Relaxed surfaces of SiC (Pbam)

Miller indices refer to the conventional cell with roughly a = 5.1 Å, b = 21.3 Å, c = 3.1 Å. A slab's termination, or an adsorbate's site, needn't be the most stable one. Unless it was free, the lattice is the bulk crystal's, which may come from another functional.

A (010) slab (16 C and 16 Si atoms), relaxed in r2SCAN:
32
Lattice="3.0778 0 0 0 5.0801 0 0 0 33.1861" pbc="T T F"
C 0 3.468 6.924
Si 0 1.746 7.07
Si 1.539 4.12 7.641
C 1.539 0.939 7.669
Si 1.539 1.655 9.503
C 1.539 3.549 9.492
C 0 1.001 10.363
Si 0 4.169 10.365
Si 0 1.643 12.148
C 0 3.547 12.152
C 1.539 1.007 13.028
Si 1.539 4.18 13.03
Si 1.539 1.645 14.812
C 1.539 3.535 14.809
C 0 1.008 15.652
Si 0 4.182 15.655
Si 0 0.898 17.531
C 0 4.072 17.535
C 1.539 1.545 18.377
Si 1.539 3.435 18.374
Si 1.539 0.9 20.157
C 1.539 4.073 20.158
C 0 1.533 21.034
Si 0 3.438 21.038
Si 0 0.911 22.821
C 0 4.079 22.823
C 1.539 1.531 23.694
Si 1.539 3.425 23.683
Si 1.539 0.96 25.545
C 1.539 4.141 25.517
Si 0 3.334 26.116
C 0 1.612 26.262

A (041) slab (64 C and 64 Si atoms), relaxed in r2SCAN:
128
Lattice="5.0801 0 0 0 24.6392 0 0 0 22.6575" pbc="T T F"
C 1.551 5.359 6.95
C 0.989 17.679 6.95
C 1.57 2.316 6.988
C 0.984 8.509 6.954
C 0.972 11.567 6.986
C 0.97 14.635 6.988
C 1.556 20.828 6.954
C 1.568 23.886 6.986
Si 3.291 2.303 7.131
Si 3.29 5.334 7.092
Si 4.349 8.501 7.128
Si 4.331 11.563 7.138
Si 4.329 14.622 7.131
Si 4.33 17.654 7.092
Si 3.272 20.821 7.128
Si 3.289 23.882 7.138
Si 0.921 0.78 7.71
C 4.103 0.775 7.737
C 4.111 3.834 7.74
Si 0.913 3.855 7.708
Si 1.62 7.008 7.733
Si 1.63 10.032 7.7
C 3.526 10.029 7.735
Si 1.619 13.1 7.71
C 3.517 13.094 7.737
Si 1.627 16.174 7.708
C 3.509 16.154 7.74
Si 0.92 19.328 7.733
C 4.094 22.348 7.735
Si 0.91 22.352 7.7
C 3.553 7.014 7.782
C 4.067 19.333 7.782
C 1.507 3.821 9.54
Si 3.405 3.808 9.546
C 1.033 16.141 9.54
Si 4.216 16.128 9.546
C 1.499 0.778 9.563
Si 3.393 0.771 9.57
C 1.023 6.949 9.552
Si 4.222 6.943 9.565
C 1.046 10.023 9.557
Si 4.23 10.021 9.573
C 1.041 13.098 9.563
Si 4.228 13.091 9.57
C 1.517 19.269 9.552
Si 3.398 19.263 9.565
C 1.494 22.342 9.557
Si 3.39 22.34 9.573
Si 0.882 2.32 10.439
C 4.067 2.305 10.429
C 3.562 5.444 10.449
Si 1.67 8.49 10.43
C 3.576 8.485 10.432
Si 1.665 11.56 10.434
C 3.575 11.559 10.433
Si 1.658 14.64 10.439
C 3.553 14.625 10.429
C 4.058 17.763 10.449
Si 0.87 20.81 10.43
C 4.044 20.805 10.432
Si 0.875 23.88 10.434
C 4.045 23.879 10.433
Si 1.648 5.448 10.455
Si 0.893 17.768 10.455
C 1.518 2.28 12.209
Si 3.433 2.275 12.202
C 1.013 5.418 12.229
Si 4.199 5.403 12.219
C 1.035 8.484 12.224
Si 4.205 8.483 12.224
C 1.036 11.558 12.226
Si 4.21 11.553 12.227
C 1.022 14.599 12.209
Si 4.188 14.594 12.202
C 1.527 17.738 12.229
Si 3.422 17.722 12.219
C 1.505 20.803 12.224
Si 3.415 20.802 12.224
C 1.504 23.877 12.226
Si 3.41 23.872 12.227
Si 0.858 0.78 13.092
C 4.057 0.774 13.105
Si 1.676 3.915 13.111
C 3.573 3.902 13.118
C 3.581 6.945 13.095
Si 1.687 6.952 13.087
Si 1.69 10.022 13.084
C 3.586 10.02 13.101
Si 1.682 13.099 13.092
C 3.563 13.094 13.105
Si 0.864 16.234 13.111
C 4.047 16.222 13.118
Si 0.853 19.272 13.087
C 4.039 19.265 13.095
Si 0.85 22.342 13.084
C 4.034 22.34 13.101
C 1.527 0.71 14.875
Si 3.46 0.715 14.925
C 0.969 3.889 14.918
Si 4.167 3.868 14.949
C 0.977 6.949 14.92
Si 4.159 6.943 14.948
C 0.986 10.014 14.923
C 1.013 13.029 14.875
Si 4.16 13.035 14.925
C 1.571 16.209 14.918
Si 3.453 16.188 14.949
C 1.563 19.268 14.92
Si 3.461 19.263 14.948
C 1.554 22.334 14.923
Si 4.17 10.011 14.957
Si 3.45 22.33 14.957
Si 1.789 5.421 15.526
Si 1.791 8.48 15.52
Si 1.809 11.542 15.53
Si 0.751 17.74 15.526
Si 0.749 20.8 15.52
Si 0.731 23.861 15.53
Si 1.79 2.389 15.565
Si 0.75 14.709 15.565
C 3.529 2.364 15.708
C 3.51 5.407 15.67
C 3.512 8.476 15.671
C 3.524 11.534 15.703
C 4.092 14.683 15.708
C 4.11 17.727 15.67
C 4.108 20.796 15.671
C 4.096 23.853 15.703

A (100) slab (48 C and 48 Si atoms), relaxed in r2SCAN:
96
Lattice="3.0778 0 0 0 21.3431 0 0 0 27.1731" pbc="T T F"
Si 0 16.734 6.755
C 1.539 1.732 7.014
Si 1.539 14.345 7.02
C 0 9.812 7.051
Si 0 11.522 7.083
C 0 4.422 7.208
C 1.539 7.123 7.15
Si 1.539 19.479 7.189
C 1.539 12.508 7.4
C 0 20.381 7.42
Si 0 0.967 7.503
Si 1.539 3.489 7.496
Si 0 6.225 7.54
Si 1.539 8.919 7.492
C 1.539 17.697 7.452
C 0 15.088 7.69
Si 1.539 12.485 9.438
Si 1.539 17.734 9.417
C 0 0.896 9.525
C 1.539 3.54 9.528
C 0 6.222 9.54
C 1.539 8.899 9.467
Si 0 15.102 9.547
Si 0 20.431 9.466
C 0 11.63 10.013
C 1.539 19.531 10.031
Si 1.539 1.76 10.112
Si 0 4.435 10.091
Si 1.539 7.118 10.095
Si 0 9.729 10.083
C 1.539 14.225 10.135
C 0 16.891 10.079
C 1.539 1.781 12.03
C 0 4.445 12.031
C 1.539 7.122 12.026
C 0 9.741 12.015
Si 0 11.604 11.955
Si 1.539 14.221 12.03
Si 0 16.894 12.001
Si 1.539 19.554 11.962
Si 1.539 3.567 12.646
Si 0 6.227 12.626
Si 1.539 8.901 12.645
C 1.539 12.438 12.623
C 0 15.117 12.63
C 1.539 17.782 12.602
C 0 20.402 12.575
Si 0 0.943 12.672
C 0 6.226 14.544
Si 1.539 12.442 14.529
Si 0 15.116 14.547
Si 1.539 17.777 14.527
Si 0 20.4 14.501
C 0 0.941 14.598
C 1.539 3.561 14.571
C 1.539 8.905 14.551
Si 1.539 7.122 15.143
C 1.539 14.221 15.147
C 0 16.898 15.143
C 1.539 19.563 15.143
Si 1.539 1.789 15.211
Si 0 4.449 15.172
Si 0 9.74 15.218
C 0 11.602 15.158
C 1.539 7.118 17.038
C 1.539 1.812 17.142
C 0 4.452 17.094
Si 0 11.615 17.09
Si 1.539 14.225 17.079
Si 0 16.908 17.082
Si 1.539 19.583 17.062
C 0 9.713 17.16
Si 0 6.241 17.627
C 0 15.121 17.633
C 1.539 17.803 17.645
C 0 20.447 17.648
Si 0 0.912 17.707
Si 1.539 8.858 17.735
C 1.539 12.444 17.706
Si 1.539 3.609 17.757
C 0 6.255 19.483
Si 0 15.118 19.634
C 1.539 3.646 19.721
Si 1.539 12.425 19.681
Si 1.539 17.854 19.677
Si 0 20.376 19.67
C 0 0.962 19.753
C 1.539 8.836 19.773
Si 1.539 1.864 19.985
C 1.539 14.22 20.023
C 0 16.921 19.965
Si 0 9.822 20.09
C 0 11.531 20.122
Si 1.539 6.998 20.153
C 1.539 19.611 20.159
Si 0 4.609 20.418

A (031) slab (64 C and 64 Si atoms), relaxed in r2SCAN with the first 48 atoms held:
128
Lattice="5.0801 0 0 0 23.2547 0 0 0 25.3715" pbc="T T F"
C 1.008 13.876 10.744
Si 4.181 13.875 10.743
Si 0.896 21.673 10.763
C 4.07 21.672 10.763
C 0.997 10.824 11.1
Si 4.186 10.817 11.097
Si 1.646 18.566 11.096
C 3.537 18.559 11.093
C 1.53 7.711 11.43
Si 3.436 7.71 11.429
Si 1.641 15.508 11.45
C 3.548 15.507 11.449
C 1.531 4.693 11.801
Si 3.436 4.689 11.799
Si 1.644 12.456 11.806
C 3.549 12.452 11.804
C 1.532 1.638 12.156
Si 3.439 1.637 12.156
Si 1.644 9.435 12.176
C 3.55 9.434 12.175
Si 0.894 6.327 12.508
C 4.083 6.32 12.505
C 1.543 21.84 12.512
Si 3.434 21.834 12.51
C 1.01 18.727 12.842
Si 4.184 18.726 12.842
Si 0.899 3.269 12.862
C 4.072 3.268 12.861
Si 0.896 0.218 13.218
C 4.071 0.213 13.217
C 1.009 15.709 13.213
Si 4.184 15.705 13.212
C 1.008 12.654 13.569
Si 4.181 12.653 13.568
C 4.07 20.45 13.588
Si 0.896 20.451 13.588
C 0.997 9.602 13.925
Si 4.186 9.595 13.922
Si 1.646 17.344 13.921
C 3.537 17.337 13.918
C 1.53 6.489 14.255
Si 3.436 6.488 14.254
Si 1.641 14.286 14.274
C 3.548 14.285 14.274
C 1.531 3.471 14.626
Si 3.436 3.467 14.624
Si 1.644 11.234 14.631
C 3.549 11.23 14.629
C 1.587 1.081 6.884
Si 3.31 1.149 7.111
C 0.981 21.184 7.267
Si 4.319 21.181 7.418
C 4.133 2.649 7.605
Si 0.787 2.441 7.702
C 0.954 18.169 7.669
Si 4.313 18.174 7.814
Si 0.922 22.914 7.849
C 4.064 22.933 7.894
C 0.946 15.12 8.017
Si 4.306 15.137 8.165
Si 1.618 19.781 8.205
C 3.5 19.767 8.243
C 0.959 12.074 8.335
Si 4.324 12.09 8.503
Si 1.598 16.725 8.563
C 3.496 16.727 8.592
C 1.546 8.946 8.681
Si 3.284 8.942 8.824
Si 1.598 13.675 8.903
C 3.495 13.677 8.926
C 1.579 5.921 9.07
Si 3.304 5.923 9.226
C 1.545 2.89 9.331
Si 3.443 2.887 9.298
Si 1.598 10.672 9.284
C 3.529 10.689 9.325
Si 0.923 7.536 9.611
C 4.119 7.527 9.634
C 1.528 23.063 9.673
Si 3.416 23.07 9.694
Si 0.917 4.513 10.009
C 4.101 4.486 10.029
Si 4.21 19.946 10.04
C 1.025 19.955 10.027
Si 0.89 1.435 10.395
C 4.064 1.449 10.395
C 1.022 16.935 10.403
Si 4.208 16.93 10.414
C 1.525 0.404 14.979
Si 3.434 0.42 14.975
Si 1.669 8.215 14.976
C 3.564 8.207 14.988
Si 0.87 5.101 15.312
C 4.069 5.1 15.33
C 1.56 20.626 15.341
Si 3.437 20.588 15.363
Si 0.876 2.035 15.673
C 4.052 2.04 15.693
C 0.986 17.472 15.694
Si 4.136 17.488 15.735
C 4.085 22.215 16.037
C 0.951 14.484 16.093
Si 4.134 14.486 16.115
Si 0.9 22.226 16.077
Si 0.742 19.225 16.177
C 4.081 19.216 16.333
C 0.947 11.436 16.444
Si 4.129 11.437 16.464
Si 1.78 16.071 16.515
C 3.495 16.087 16.684
C 0.957 8.391 16.773
Si 4.155 8.38 16.81
Si 1.76 13.028 16.862
C 3.48 13.044 17.007
C 1.533 5.229 17.091
Si 3.465 5.244 17.144
Si 1.768 9.983 17.212
C 3.489 9.989 17.355
C 1.561 2.24 17.521
Si 3.46 2.246 17.548
Si 1.785 6.977 17.588
C 3.523 6.971 17.739
Si 3.341 22.68 17.661
C 1.606 22.473 17.763
Si 0.741 3.83 17.925
C 4.106 3.847 18.102
Si 0.792 0.722 18.252
C 4.144 0.791 18.465
